Relaxed structures from a DFT study of the I2 stacking fault on (0001) in a random wurtzite Ga0.25Al0.75N alloy

They can include metastable forms and reference structures, such as a clean host or a free molecule. Learned potentials proposed many of the starting structures, and made any amorphous part.

The alloy (54 Al, 18 Ga and 72 N atoms), relaxed in r2SCAN:
144
Lattice="9.3739 -5.412 0 0 10.824 0 0 1.804 15.1562" pbc="T T T"
Ga 6.246 -1.805 0.304
Al 1.554 0.889 0.295
Ga 4.68 0.917 0.292
Al 7.821 0.922 0.295
Ga 0.004 3.604 0.29
Al 3.122 3.608 0.288
Al 6.262 3.61 0.302
Al 1.569 6.328 0.292
Al 4.679 6.314 0.301
Al 7.818 6.296 0.314
Al 0.007 9.018 0.299
Al 3.106 9.012 0.287
N 6.282 -1.823 2.245
N 9.337 -1.834 2.235
N 1.556 0.897 2.199
N 4.687 0.948 2.237
N 7.818 0.901 2.2
N 3.12 3.568 2.175
N 6.298 3.59 2.191
N 7.815 6.303 2.212
N 1.563 6.355 2.19
N 4.683 6.359 2.197
N 0.003 9.025 2.201
N 3.081 9.007 2.181
Al 9.369 -3.626 2.824
Ga 4.676 -0.903 2.825
Al 7.814 -0.894 2.817
Al 3.105 1.8 2.817
Al 6.265 1.809 2.811
Ga 1.558 4.513 2.83
Ga 4.696 4.506 2.82
Al 7.824 4.507 2.816
Al 0.001 7.228 2.804
Al 3.123 7.227 2.817
Al 6.259 7.202 2.818
Al 1.554 9.925 2.811
N 9.37 -3.619 4.726
N 7.845 -0.92 4.701
N 3.073 1.831 4.709
N 6.252 1.849 4.697
N 7.817 4.507 4.718
N 0.043 7.247 4.701
N 3.132 7.218 4.723
N 6.252 7.157 4.711
N 1.563 9.933 4.715
N 4.649 -0.918 4.758
N 1.563 4.511 4.783
N 4.685 4.504 4.774
Al 1.554 0.903 5.338
Ga 7.824 0.91 5.345
Al 0 3.59 5.336
Al 3.124 3.606 5.348
Al 6.262 3.62 5.343
Al 1.569 6.322 5.319
Al 4.685 6.309 5.335
Al 7.817 6.3 5.333
Al 0.007 9.035 5.321
Al 3.102 9.017 5.339
Ga 6.252 -1.826 5.353
Ga 4.674 0.925 5.356
N 9.317 -1.837 7.229
N 1.565 0.914 7.244
N 3.168 3.578 7.239
N 6.269 3.602 7.243
N 1.555 6.314 7.202
N 4.727 6.29 7.232
N 7.813 6.308 7.235
N 0.006 9.074 7.22
N 3.122 9.073 7.23
N 6.234 -1.816 7.303
N 4.688 0.916 7.304
N 7.77 0.879 7.29
Al 9.368 -3.622 7.85
Ga 1.553 4.486 7.846
Al 4.707 4.497 7.843
Al 7.815 4.516 7.849
Al 4.684 -0.888 7.863
Al 7.795 -0.917 7.87
Al 3.121 1.802 7.875
Al 6.244 1.818 7.881
Ga 9.367 1.826 7.874
Ga 3.134 7.227 7.851
Al 6.261 7.201 7.854
Al 1.565 9.941 7.855
N 4.73 4.483 9.749
N 7.764 -0.925 9.768
N 4.683 -0.845 9.763
N 0.003 1.79 9.763
N 3.122 1.807 9.786
N 6.255 1.821 9.787
N 9.371 1.855 9.826
N 1.546 4.453 9.793
N 7.825 4.511 9.762
N 3.083 7.236 9.795
N 6.289 7.183 9.758
N 1.57 9.928 9.767
Al 7.823 -2.718 10.375
Al 3.119 0.008 10.397
Al 6.245 0.021 10.39
Ga 9.355 -0.001 10.42
Al 1.554 2.673 10.405
Al 4.686 2.702 10.4
Al 7.802 2.727 10.408
Ga 3.129 5.394 10.397
Al 6.264 5.398 10.375
Al 1.557 8.144 10.419
Ga 4.7 8.131 10.386
Al 0.008 10.817 10.382
N 7.858 -2.688 12.266
N 3.125 -0.001 12.307
N 6.25 0.061 12.293
N 1.558 2.688 12.311
N 4.677 2.711 12.314
N 7.816 2.718 12.312
N 3.077 5.381 12.349
N 6.25 5.366 12.27
N 1.564 8.119 12.325
N 4.653 8.14 12.333
N 0.053 10.79 12.287
N 9.369 0.002 12.384
Ga 6.265 -1.786 12.928
Al 1.57 0.895 12.932
Al 4.676 0.908 12.918
Al 7.809 0.924 12.929
Al 0.014 3.602 12.937
Al 3.108 3.59 12.932
Al 6.249 3.596 12.926
Al 1.557 6.325 12.946
Ga 4.682 6.301 12.946
Ga 7.83 6.303 12.923
Al 0.004 9.014 12.937
Al 3.111 9.032 12.942
N 9.367 -1.856 14.828
N 1.557 0.897 14.834
N 4.642 0.883 14.81
N 7.806 0.954 14.813
N 3.073 3.627 14.821
N 6.285 3.635 14.819
N 1.601 6.348 14.837
N 0.008 9.028 14.841
N 3.127 9.022 14.838
N 4.696 6.308 14.901
N 7.82 6.307 14.878
N 6.259 8.971 14.873

The alloy (54 Al, 18 Ga and 72 N atoms), relaxed in r2SCAN:
144
Lattice="9.3739 -5.412 0 0 10.824 0 1.5623 -0.902 15.156" pbc="T T T"
Ga 6.247 -1.808 0.303
Ga 9.378 -1.81 0.29
Al 1.555 0.89 0.296
Ga 4.68 0.917 0.292
Al 7.823 0.921 0.295
Al 3.121 3.607 0.289
Al 6.261 3.611 0.303
Al 9.382 3.607 0.299
Al 1.57 6.326 0.291
Al 4.678 6.313 0.301
Al 7.818 6.297 0.314
Al 3.108 9.011 0.286
N 6.283 -1.823 2.244
N 9.338 -1.834 2.234
N 1.555 0.897 2.2
N 4.686 0.948 2.238
N 7.819 0.901 2.2
N 3.119 3.568 2.176
N 6.297 3.59 2.193
N 9.377 3.613 2.202
N 7.815 6.304 2.213
N 1.564 6.355 2.189
N 4.684 6.359 2.196
N 3.082 9.006 2.18
Al 9.368 -3.625 2.826
Ga 4.676 -0.905 2.824
Al 7.815 -0.894 2.816
Al 3.105 1.8 2.819
Al 6.265 1.809 2.811
Al 9.376 1.816 2.802
Ga 1.557 4.513 2.831
Ga 4.695 4.506 2.821
Al 7.824 4.507 2.816
Al 3.123 7.227 2.816
Al 6.259 7.203 2.819
Al 1.555 9.924 2.81
N 9.367 -3.617 4.728
N 1.564 -0.894 4.714
N 7.849 -0.92 4.699
N 3.072 1.829 4.711
N 6.252 1.848 4.698
N 9.421 1.834 4.699
N 7.815 4.506 4.72
N 3.134 7.22 4.721
N 6.252 7.16 4.711
N 4.649 -0.921 4.757
N 1.563 4.514 4.783
N 4.683 4.505 4.776
Al 9.376 -1.818 5.34
Al 1.549 0.9 5.334
Ga 7.828 0.91 5.341
Al 3.12 3.606 5.347
Al 6.258 3.619 5.343
Al 9.381 3.621 5.319
Al 1.574 6.325 5.321
Al 4.685 6.312 5.334
Al 7.813 6.301 5.333
Al 3.104 9.016 5.343
Ga 6.256 -1.822 5.355
Ga 4.675 0.92 5.355
N 3.126 -1.753 7.237
N 9.327 -1.831 7.236
N 1.552 0.908 7.237
N 3.158 3.574 7.238
N 6.259 3.6 7.246
N 9.378 3.657 7.217
N 1.568 6.323 7.204
N 4.73 6.296 7.229
N 7.802 6.308 7.236
N 6.245 -1.803 7.304
N 4.688 0.907 7.304
N 7.778 0.881 7.283
Al 9.358 -3.621 7.842
Al 4.693 4.502 7.833
Al 7.811 4.512 7.839
Al 6.258 -3.609 7.856
Al 1.562 -0.887 7.852
Al 4.688 -0.894 7.878
Al 7.807 -0.909 7.881
Al 3.112 1.79 7.852
Al 6.246 1.81 7.869
Ga 9.373 1.823 7.877
Ga 1.559 4.499 7.861
Ga 3.146 7.227 7.874
N 9.321 -3.635 9.748
N 3.103 1.744 9.745
N 4.639 4.529 9.731
N 7.847 4.48 9.746
N 6.249 -3.555 9.757
N 4.692 -0.901 9.789
N 7.823 -0.891 9.787
N 6.293 1.783 9.767
N 9.391 1.811 9.834
N 1.557 4.554 9.817
N 3.137 7.223 9.832
N 1.566 9.909 9.764
Al 4.694 -2.694 10.409
Al 7.809 -2.691 10.387
Al 3.121 -0.026 10.397
Al 6.255 -0.003 10.403
Al 9.368 0.013 10.417
Ga 1.542 2.695 10.406
Ga 4.678 2.693 10.382
Al 7.821 2.702 10.392
Al 3.122 5.423 10.415
Ga 6.249 5.419 10.37
Al 9.381 5.4 10.368
Al 1.576 8.121 10.409
N 9.416 -5.393 12.261
N 4.693 -2.703 12.316
N 7.813 -2.647 12.289
N 3.122 -0.014 12.305
N 6.243 0.006 12.317
N 9.38 0.009 12.32
N 4.633 2.678 12.336
N 7.809 2.667 12.283
N 3.126 5.408 12.322
N 6.208 5.432 12.32
N 1.618 8.091 12.308
N 1.555 2.704 12.374
Ga 7.822 -4.495 12.921
Al 3.138 -1.806 12.937
Al 6.243 -1.796 12.922
Al 9.372 -1.785 12.928
Al 1.575 0.895 12.932
Al 4.672 0.887 12.927
Al 7.813 0.892 12.93
Al 3.115 3.616 12.943
Ga 6.237 3.596 12.945
Ga 9.391 3.601 12.93
Al 1.569 6.308 12.939
Al 4.671 6.326 12.939
N 6.208 -1.823 14.812
N 9.37 -1.755 14.812
N 1.555 0.848 14.825
N 4.636 0.922 14.818
N 7.849 0.929 14.822
N 3.162 3.639 14.835
N 1.572 6.32 14.843
N 4.69 6.315 14.836
N 3.122 9.017 14.838
N 6.255 3.602 14.9
N 9.382 3.602 14.883
N 7.82 6.263 14.868

The alloy (54 Al, 18 Ga and 72 N atoms), relaxed in r2SCAN:
144
Lattice="9.3739 -5.412 0 0 10.824 0 -1.5623 -0.902 15.156" pbc="T T T"
Al 7.818 -4.527 0.314
Al 3.106 -1.812 0.286
Ga 6.249 -1.806 0.303
Al 1.554 0.89 0.296
Ga 4.68 0.917 0.292
Al 7.822 0.921 0.295
Ga 0.005 3.602 0.291
Al 3.121 3.606 0.289
Al 6.261 3.609 0.303
Al 1.568 6.327 0.292
Al 4.678 6.313 0.301
Al 0.007 9.019 0.299
N 7.816 -4.52 2.213
N 3.081 -1.817 2.181
N 6.283 -1.823 2.244
N 1.555 0.898 2.2
N 4.687 0.948 2.237
N 7.819 0.901 2.2
N -0.037 3.578 2.236
N 3.119 3.568 2.175
N 6.298 3.59 2.192
N 1.563 6.355 2.19
N 4.683 6.359 2.196
N 0.003 9.025 2.201
Al 6.259 -3.621 2.818
Al 1.554 -0.899 2.811
Ga 4.677 -0.904 2.824
Al 7.814 -0.894 2.817
Al -0.005 1.786 2.827
Al 3.106 1.8 2.819
Al 6.265 1.809 2.81
Ga 1.558 4.513 2.831
Ga 4.696 4.506 2.82
Al 7.824 4.507 2.815
Al 0.001 7.229 2.803
Al 3.123 7.227 2.816
N 6.25 -3.666 4.711
N 1.563 -0.892 4.714
N 7.846 -0.92 4.701
N -0.006 1.793 4.729
N 3.074 1.831 4.711
N 6.252 1.849 4.696
N 7.817 4.506 4.719
N 0.045 7.249 4.7
N 3.133 7.221 4.721
N 4.651 -0.921 4.757
N 1.563 4.513 4.785
N 4.684 4.503 4.774
Al 7.812 -4.525 5.333
Al 3.103 -1.805 5.341
Al 1.553 0.901 5.335
Ga 7.827 0.911 5.343
Al 0 3.592 5.337
Al 3.123 3.606 5.349
Al 6.261 3.619 5.342
Al 1.572 6.326 5.319
Al 4.683 6.309 5.333
Al 0.007 9.035 5.324
Ga 6.255 -1.825 5.358
Ga 4.677 0.921 5.355
N 7.802 -4.518 7.235
N 3.125 -1.745 7.233
N 1.564 0.912 7.239
N -0.054 3.575 7.23
N 3.163 3.578 7.241
N 6.265 3.599 7.242
N 1.564 6.325 7.202
N 4.722 6.289 7.228
N 0.005 9.073 7.224
N 6.242 -1.813 7.31
N 4.694 0.909 7.303
N 7.776 0.882 7.285
Al -0.013 1.785 7.833
Ga 1.551 4.496 7.845
Al 4.703 4.496 7.841
Al 7.811 4.513 7.85
Al 6.251 -3.622 7.857
Al 1.564 -0.881 7.859
Al 4.689 -0.892 7.875
Al 7.804 -0.91 7.875
Al 3.124 1.796 7.861
Al 6.248 1.814 7.877
Ga -0.002 7.235 7.879
Ga 3.141 7.236 7.862
N -0.015 1.742 9.731
N 4.722 4.48 9.749
N 6.199 -3.636 9.758
N 1.566 -0.9 9.774
N 4.693 -0.892 9.784
N 7.81 -0.857 9.775
N 3.161 1.776 9.761
N 6.262 1.811 9.782
N 1.515 4.528 9.791
N 7.814 4.497 9.763
N 0.009 7.227 9.836
N 3.124 7.274 9.812
Al 4.693 -2.685 10.399
Ga 7.799 -2.711 10.396
Al -0.005 -0.027 10.39
Al 3.128 -0.007 10.4
Al 6.248 0.016 10.398
Ga 1.555 2.683 10.391
Al 4.696 2.695 10.379
Al 7.814 2.707 10.402
Al -0.014 5.428 10.422
Ga 3.132 5.417 10.39
Al 6.257 5.399 10.372
Al 1.56 8.136 10.416
N 4.693 -2.644 12.299
N -0.002 -0.014 12.3
N 3.118 0.003 12.314
N 6.258 0.011 12.306
N 1.51 2.673 12.343
N 4.685 2.663 12.274
N 7.862 2.678 12.302
N -0.002 5.41 12.327
N 3.088 5.432 12.336
N 6.293 5.431 12.263
N 1.565 8.123 12.322
N 7.81 -2.705 12.366
Al 7.826 -4.515 12.929
Al 3.119 -1.796 12.924
Al 6.253 -1.782 12.926
Al 1.547 0.884 12.928
Al 4.69 0.889 12.923
Al 7.816 0.897 12.939
Al -0.007 3.616 12.944
Ga 3.115 3.592 12.947
Ga 6.263 3.6 12.928
Al 1.546 6.326 12.942
Ga 4.701 6.331 12.928
Al 0.008 9.019 12.936
N 7.804 -4.562 14.823
N 3.082 -1.823 14.814
N 6.248 -1.753 14.811
N 1.511 0.92 14.819
N 4.724 0.928 14.817
N 7.819 0.909 14.842
N 0.037 3.639 14.836
N 1.564 6.315 14.839
N -0.006 9.018 14.837
N 3.131 3.6 14.901
N 6.256 3.602 14.881
N 4.696 6.264 14.873

The alloy (54 Al, 18 Ga and 72 N atoms), relaxed in r2SCAN:
144
Lattice="9.3739 -5.412 0 0 10.824 0 1.5623 0.902 15.1553" pbc="T T T"
Ga 6.245 -1.81 0.294
Ga 9.378 -1.809 0.291
Al 1.556 0.892 0.301
Ga 4.683 0.917 0.284
Al 7.825 0.923 0.301
Al 3.123 3.609 0.295
Al 6.263 3.61 0.305
Al 9.383 3.609 0.305
Al 1.57 6.328 0.299
Al 4.673 6.309 0.31
Al 7.814 6.295 0.317
Al 3.104 9.013 0.291
N 6.282 -1.823 2.239
N 9.337 -1.834 2.236
N 1.557 0.898 2.204
N 4.688 0.948 2.233
N 7.819 0.902 2.203
N 3.121 3.569 2.18
N 6.298 3.59 2.194
N 9.378 3.614 2.205
N 7.814 6.304 2.216
N 1.564 6.355 2.195
N 4.682 6.358 2.202
N 3.081 9.007 2.183
Al 9.368 -3.625 2.827
Ga 4.678 -0.903 2.822
Al 7.813 -0.895 2.816
Al 3.108 1.8 2.82
Al 6.264 1.809 2.811
Al 9.375 1.817 2.805
Ga 1.557 4.512 2.833
Ga 4.697 4.506 2.826
Al 7.824 4.508 2.819
Al 3.124 7.228 2.82
Al 6.258 7.203 2.82
Al 1.555 9.925 2.815
N 9.368 -3.617 4.73
N 7.847 -0.921 4.701
N 3.074 1.83 4.712
N 6.25 1.848 4.697
N 9.417 1.836 4.701
N 7.817 4.506 4.723
N 3.134 7.22 4.723
N 6.252 7.158 4.714
N 1.562 9.931 4.717
N 4.648 -0.921 4.756
N 1.564 4.512 4.786
N 4.686 4.505 4.779
Al 9.375 -1.819 5.341
Al 1.553 0.901 5.336
Ga 7.825 0.91 5.343
Al 6.261 3.617 5.345
Al 9.38 3.621 5.326
Al 1.571 6.325 5.317
Al 4.685 6.311 5.339
Al 7.815 6.3 5.336
Al 3.101 9.017 5.342
Ga 6.253 -1.824 5.354
Ga 4.675 0.92 5.356
Al 3.124 3.606 5.351
N 9.324 -1.832 7.238
N 1.563 0.91 7.239
N 3.168 3.578 7.242
N 6.267 3.596 7.245
N 9.376 3.657 7.226
N 1.56 6.325 7.195
N 4.727 6.295 7.237
N 7.811 6.307 7.24
N 3.119 9.073 7.234
N 6.237 -1.81 7.304
N 4.688 0.905 7.306
N 7.77 0.879 7.285
Al 9.37 -3.621 7.844
Ga 1.562 4.502 7.849
Al 4.708 4.499 7.843
Al 4.68 -0.898 7.875
Al 7.798 -0.912 7.875
Al 3.12 1.796 7.863
Al 6.242 1.809 7.88
Ga 9.367 1.817 7.877
Al 7.811 4.511 7.852
Ga 3.134 7.23 7.865
Al 6.261 7.209 7.857
Al 1.56 9.94 7.859
N 9.382 -3.65 9.743
N 4.736 4.49 9.737
N 4.672 -0.906 9.774
N 7.771 -0.881 9.766
N 3.122 1.761 9.754
N 6.247 1.799 9.776
N 9.366 1.804 9.826
N 7.818 4.498 9.757
N 1.567 4.56 9.787
N 3.086 7.247 9.807
N 6.291 7.237 9.751
N 1.555 9.92 9.764
Al 7.818 6.3 10.346
Al 6.234 -1.8 10.369
Ga 9.365 -1.809 10.39
Al 1.565 0.893 10.368
Al 4.687 0.895 10.375
Al 7.8 0.902 10.39
Ga 3.138 3.601 10.396
Al 6.269 3.593 10.373
Al 9.376 3.61 10.378
Al 1.554 6.333 10.413
Ga 4.695 6.321 10.39
Al 3.113 9.04 10.394
N 7.814 6.303 12.237
N 6.202 -1.782 12.274
N 9.416 -1.779 12.343
N 1.61 0.929 12.271
N 4.683 0.906 12.288
N 7.806 0.89 12.299
N 6.252 3.551 12.28
N 9.382 3.558 12.28
N 1.566 6.319 12.315
N 4.648 6.34 12.34
N 3.115 9.033 12.306
N 3.131 3.618 12.355
Ga 7.802 -2.703 12.915
Al 3.134 0.007 12.917
Al 6.237 0.005 12.899
Al 9.375 0.02 12.915
Al 1.576 2.702 12.93
Al 4.683 2.697 12.915
Al 7.82 2.689 12.909
Al 3.114 5.419 12.935
Ga 6.243 5.394 12.927
Ga 9.395 5.403 12.914
Al 1.571 8.117 12.927
Al 4.672 8.135 12.926
N 3.12 0 14.829
N 6.201 -0.021 14.799
N 9.371 0.054 14.805
N 1.554 2.652 14.827
N 4.638 2.73 14.813
N 7.855 2.734 14.81
N 3.162 5.444 14.833
N 1.574 8.128 14.839
N 4.69 8.12 14.832
N 6.257 5.404 14.893
N 9.384 5.405 14.877
N 7.81 8.059 14.868

The alloy (54 Al, 18 Ga and 72 N atoms), relaxed in r2SCAN:
144
Lattice="9.3739 -5.412 0 0 10.824 0 -1.5623 0.902 15.1548" pbc="T T T"
Ga 6.246 -1.804 0.294
Al 1.55 0.891 0.302
Ga 4.681 0.92 0.287
Al 7.829 0.919 0.299
Ga 0.005 3.603 0.284
Al 3.119 3.609 0.301
Al 6.262 3.61 0.308
Al 1.573 6.327 0.296
Al 4.676 6.314 0.312
Al 7.814 6.295 0.317
Al 0.012 9.017 0.308
Al 3.106 9.013 0.289
N 6.283 -1.821 2.239
N 1.553 0.897 2.204
N 4.687 0.948 2.235
N 7.82 0.9 2.201
N -0.037 3.579 2.231
N 3.118 3.569 2.184
N 6.297 3.59 2.197
N 7.813 6.304 2.215
N 1.565 6.355 2.193
N 4.682 6.36 2.204
N 0.004 9.024 2.207
N 3.081 9.007 2.182
Ga 4.677 -0.903 2.822
Al 7.814 -0.895 2.816
Al -0.007 1.788 2.827
Al 3.106 1.799 2.82
Al 6.265 1.808 2.81
Ga 1.555 4.512 2.834
Ga 4.696 4.507 2.826
Al 7.824 4.507 2.818
Al 0.002 7.228 2.806
Al 3.123 7.228 2.821
Al 6.259 7.205 2.82
Al 1.554 9.925 2.815
N 1.562 -0.893 4.717
N 7.848 -0.921 4.701
N -0.006 1.795 4.729
N 3.074 1.829 4.712
N 6.251 1.847 4.697
N 7.817 4.507 4.721
N 0.044 7.248 4.701
N 3.133 7.219 4.725
N 6.252 7.159 4.713
N 4.649 -0.921 4.756
N 1.563 4.512 4.786
N 4.685 4.504 4.781
Al 1.552 0.901 5.336
Ga 7.825 0.91 5.342
Al 0.002 3.593 5.342
Al 6.262 3.617 5.345
Al 1.57 6.325 5.319
Al 4.686 6.311 5.34
Al 7.816 6.3 5.335
Al 0.006 9.034 5.325
Al 3.101 9.017 5.343
Ga 6.254 -1.824 5.354
Ga 4.675 0.919 5.357
Al 3.123 3.605 5.351
N 3.119 -1.751 7.236
N 1.561 0.91 7.237
N -0.049 3.581 7.238
N 3.165 3.574 7.242
N 6.269 3.596 7.245
N 1.558 6.323 7.198
N 4.729 6.293 7.239
N 7.812 6.308 7.238
N 0 9.071 7.225
N 6.24 -1.81 7.303
N 4.688 0.903 7.307
N 7.771 0.881 7.284
Al -0.004 1.792 7.845
Al 4.707 4.494 7.838
Al 6.265 -3.615 7.859
Al 1.557 -0.883 7.857
Al 4.683 -0.9 7.876
Al 7.8 -0.909 7.873
Al 3.118 1.791 7.863
Al 6.242 1.808 7.88
Ga 1.56 4.5 7.853
Al 7.811 4.515 7.855
Ga -0.009 7.234 7.878
Ga 3.134 7.228 7.862
N 0.008 1.766 9.743
N 4.733 4.479 9.73
N 6.298 -3.586 9.753
N 4.679 -0.913 9.777
N 7.777 -0.872 9.762
N 3.118 1.747 9.755
N 6.246 1.798 9.777
N 7.815 4.507 9.762
N 1.566 4.557 9.795
N -0.009 7.229 9.826
N 3.088 7.242 9.804
N 1.551 9.92 9.76
Al 7.824 -4.517 10.366
Al 3.11 -1.786 10.379
Al 6.247 -1.799 10.37
Al 1.557 0.889 10.376
Al 4.688 0.889 10.375
Al 7.804 0.909 10.391
Ga -0.014 3.605 10.398
Ga 3.138 3.587 10.391
Al 6.269 3.592 10.371
Al 1.55 6.336 10.406
Ga 4.699 6.311 10.368
Al -0.003 9.034 10.391
N 7.859 -4.487 12.27
N 3.078 -1.773 12.28
N 6.291 -1.777 12.277
N 1.555 0.908 12.288
N 4.683 0.893 12.288
N 7.814 0.905 12.299
N 3.125 3.55 12.345
N 6.26 3.552 12.274
N 1.52 6.343 12.3
N 4.69 6.303 12.305
N -0.007 9.033 12.303
N -0.002 3.616 12.357
Ga 4.685 -2.686 12.914
Al 7.813 -2.708 12.918
Al 0.008 0.005 12.917
Al 3.113 0.014 12.899
Al 6.252 0.014 12.897
Al 1.545 2.694 12.926
Al 4.703 2.685 12.917
Al 7.824 2.7 12.92
Al -0.009 5.423 12.925
Ga 3.104 5.401 12.944
Ga 6.279 5.393 12.924
Al 1.55 8.133 12.921
N 7.798 -2.76 14.817
N 3.078 -0.016 14.798
N 6.249 0.051 14.791
N 1.507 2.729 14.822
N 4.735 2.732 14.817
N 7.827 2.713 14.834
N 0.04 5.446 14.825
N 1.568 8.12 14.827
N -0.005 10.823 14.829
N 3.128 5.407 14.906
N 6.263 5.401 14.885
N 4.689 8.067 14.868

The alloy (54 Al, 18 Ga and 72 N atoms), relaxed in r2SCAN:
144
Lattice="9.3739 -5.412 0 0 10.824 0 0 -1.804 15.1553" pbc="T T T"
Al 7.82 -4.528 0.314
Al 3.104 -1.811 0.296
Ga 6.242 -1.809 0.296
Al 1.554 0.896 0.296
Ga 4.677 0.923 0.284
Al 7.822 0.92 0.299
Ga 0.003 3.605 0.287
Al 3.124 3.611 0.295
Al 6.265 3.61 0.304
Al 1.569 6.324 0.302
Al 4.679 6.31 0.31
Al 0.009 9.02 0.309
N 7.817 -4.521 2.213
N 3.08 -1.817 2.187
N 6.281 -1.824 2.241
N 9.336 -1.834 2.232
N 1.556 0.899 2.2
N 4.686 0.949 2.233
N 7.817 0.899 2.202
N 3.121 3.569 2.18
N 6.299 3.59 2.194
N 1.563 6.352 2.197
N 4.684 6.357 2.203
N 0.003 9.025 2.208
Al 6.26 -3.621 2.819
Al 9.369 -3.625 2.826
Al 1.554 -0.898 2.814
Ga 4.677 -0.902 2.822
Al 7.813 -0.896 2.816
Al 3.106 1.8 2.82
Al 6.263 1.808 2.811
Ga 1.556 4.51 2.833
Ga 4.698 4.505 2.826
Al 7.824 4.508 2.819
Al 0 7.228 2.805
Al 3.124 7.226 2.82
N 6.252 -3.666 4.712
N 9.369 -3.617 4.729
N 1.562 -0.892 4.717
N 7.847 -0.921 4.701
N 3.074 1.83 4.712
N 6.25 1.848 4.698
N 7.816 4.507 4.723
N 0.043 7.248 4.701
N 3.134 7.219 4.723
N 4.649 -0.92 4.756
N 1.563 4.511 4.786
N 4.685 4.504 4.781
Al 7.816 -4.524 5.335
Al 3.101 -1.807 5.341
Al 1.553 0.902 5.337
Ga 7.825 0.91 5.343
Al 0.001 3.592 5.341
Al 6.262 3.617 5.346
Al 1.57 6.325 5.316
Al 4.685 6.312 5.339
Al 0.007 9.034 5.325
Ga 6.253 -1.825 5.354
Ga 4.675 0.92 5.357
Al 3.123 3.605 5.352
N 7.811 -4.515 7.238
N 3.12 -1.752 7.233
N 9.324 -1.832 7.236
N 1.563 0.912 7.239
N 3.165 3.577 7.243
N 6.268 3.597 7.247
N 1.558 6.325 7.195
N 4.727 6.296 7.237
N 0.003 9.071 7.226
N 6.238 -1.813 7.302
N 4.688 0.903 7.308
N 7.771 0.879 7.286
Al 9.37 -3.621 7.846
Al 4.705 4.5 7.837
Al 6.263 -3.617 7.861
Al 1.562 -0.882 7.856
Al 4.682 -0.902 7.873
Al 7.797 -0.914 7.873
Al 3.119 1.795 7.867
Al 6.242 1.807 7.879
Ga 9.367 1.82 7.879
Ga 1.557 4.503 7.85
Al 7.814 4.516 7.852
Ga 3.132 7.228 7.865
N 0.009 1.764 9.743
N 4.73 4.49 9.729
N 6.293 -3.592 9.757
N 1.561 -0.899 9.758
N 4.678 -0.915 9.772
N 7.77 -0.883 9.762
N 3.122 1.758 9.761
N 6.248 1.798 9.776
N 9.365 1.814 9.83
N 7.822 4.509 9.757
N 1.558 4.562 9.789
N 3.082 7.244 9.807
Al 6.269 3.598 10.35
Al 7.824 -4.518 10.367
Al 3.114 -1.786 10.387
Al 6.238 -1.806 10.376
Ga 9.359 -1.81 10.398
Al 1.562 0.894 10.377
Al 4.691 0.886 10.371
Al 7.803 0.899 10.384
Ga 3.134 3.602 10.389
Al 1.549 6.334 10.419
Ga 4.691 6.317 10.388
Al 0.007 9.035 10.377
N 6.257 3.6 12.24
N 7.857 -4.483 12.274
N 3.117 -1.796 12.296
N 6.24 -1.818 12.29
N 4.687 0.845 12.279
N 7.818 0.843 12.284
N 1.565 0.915 12.289
N 3.089 3.633 12.339
N 1.555 6.32 12.323
N 4.645 6.335 12.339
N 0.05 9.05 12.278
N 0 3.607 12.357
Al 4.673 -2.691 12.911
Al 7.804 -2.698 12.907
Al 0.014 0.008 12.909
Al 3.11 0 12.905
Al 6.253 -0.02 12.908
Al 1.557 2.704 12.929
Ga 4.686 2.689 12.926
Ga 7.837 2.693 12.914
Al 0.006 5.408 12.938
Al 3.108 5.422 12.943
Ga 6.26 5.417 12.916
Al 1.571 8.124 12.924
N 9.366 -5.46 14.81
N 4.636 -2.72 14.807
N 7.803 -2.657 14.799
N 3.07 0.031 14.804
N 6.29 0.028 14.809
N 1.602 2.735 14.828
N 0.01 5.421 14.847
N 3.127 5.412 14.844
N 1.557 8.119 14.834
N 4.697 2.699 14.892
N 7.824 2.699 14.877
N 6.256 5.355 14.869
